Crystal record: Sc2HfZrRh12 (I4/mmm)

This crystal was derived from ScZrRh6 (P4/mmm; itself a constructed crystal) by replacing 50% of the Zr by Hf in an ordered pattern.

VASP relaxed the cell in r2SCAN, with PBE PAW potentials (Sc_sv, Zr_sv, Rh_pv, Hf_pv), a 450 eV cutoff, Gaussian smearing of 0.1 eV. A copy was also relaxed with PBEsol (GPAW) and the machine-learned potential PET-OMat-S.

Computing times, on virtual CPUs of a shared Intel Xeon server
Method | k-points | One run
r2SCAN (VASP) | 6×6×6 | not given
r2SCAN (GPAW) | 6×6×6 | 16 min on 8 CPUs
PBEsol (GPAW) | 6×6×6 | 6.3 min on 8 CPUs
PET-OMat-S | n/a | under 1 s on 1 CPU
One run is the wall time to compute the 16-atom cell from scratch, at fixed geometry with those k-points, plus any analysis of its bands, orbitals and charges, which differs between methods.

The density of states is a broadened average over interpolated bands, and can be 20% or more from the value at the Fermi level itself. The k-mesh alone can make changes of about 3% in the density of states, so its trend here is hardly resolved.

The crystal is tetragonal (I4/mmm). Its primitive cell in extended XYZ format, in Å:
16
Lattice="5.5353 0 3.9126 0 5.5353 3.9126 0 -5.5353 3.9126" pbc="T T T"
Sc 0 0 0
Sc 0 0 3.913
Hf 2.768 -2.768 3.913
Zr 2.768 2.768 3.913
Rh 0.012 -2.768 3.913
Rh 5.523 2.768 7.825
Rh 2.768 0.012 7.825
Rh 2.768 -0.012 3.913
Rh 1.385 -4.151 5.859
Rh 1.385 1.385 5.879
Rh 4.151 -1.385 5.859
Rh 4.151 4.151 5.879
Rh 4.151 1.385 9.771
Rh 4.151 1.385 5.879
Rh 1.385 -1.385 5.859
Rh 1.385 -1.385 1.967

Property | Method and value
Formation energy (eV/atom) | r2SCAN gives −0.710, PBEsol gives −0.659, PET-OMat-S gives −0.657
Volume per atom (Å³) | r2SCAN gives 14.98, PBEsol gives 14.78, PET-OMat-S gives 15.23
Bulk modulus (GPa) | PET-OMat-S gives 203
Density of states within 0.4 eV of E_F (states/eV per atom) | r2SCAN gives 0.87, PBEsol gives 0.96

It has no band gap in r2SCAN, and the states at the Fermi level are mainly Rh d.

At 0 K, PET-OMat-S finds no imaginary vibration at the zone centre.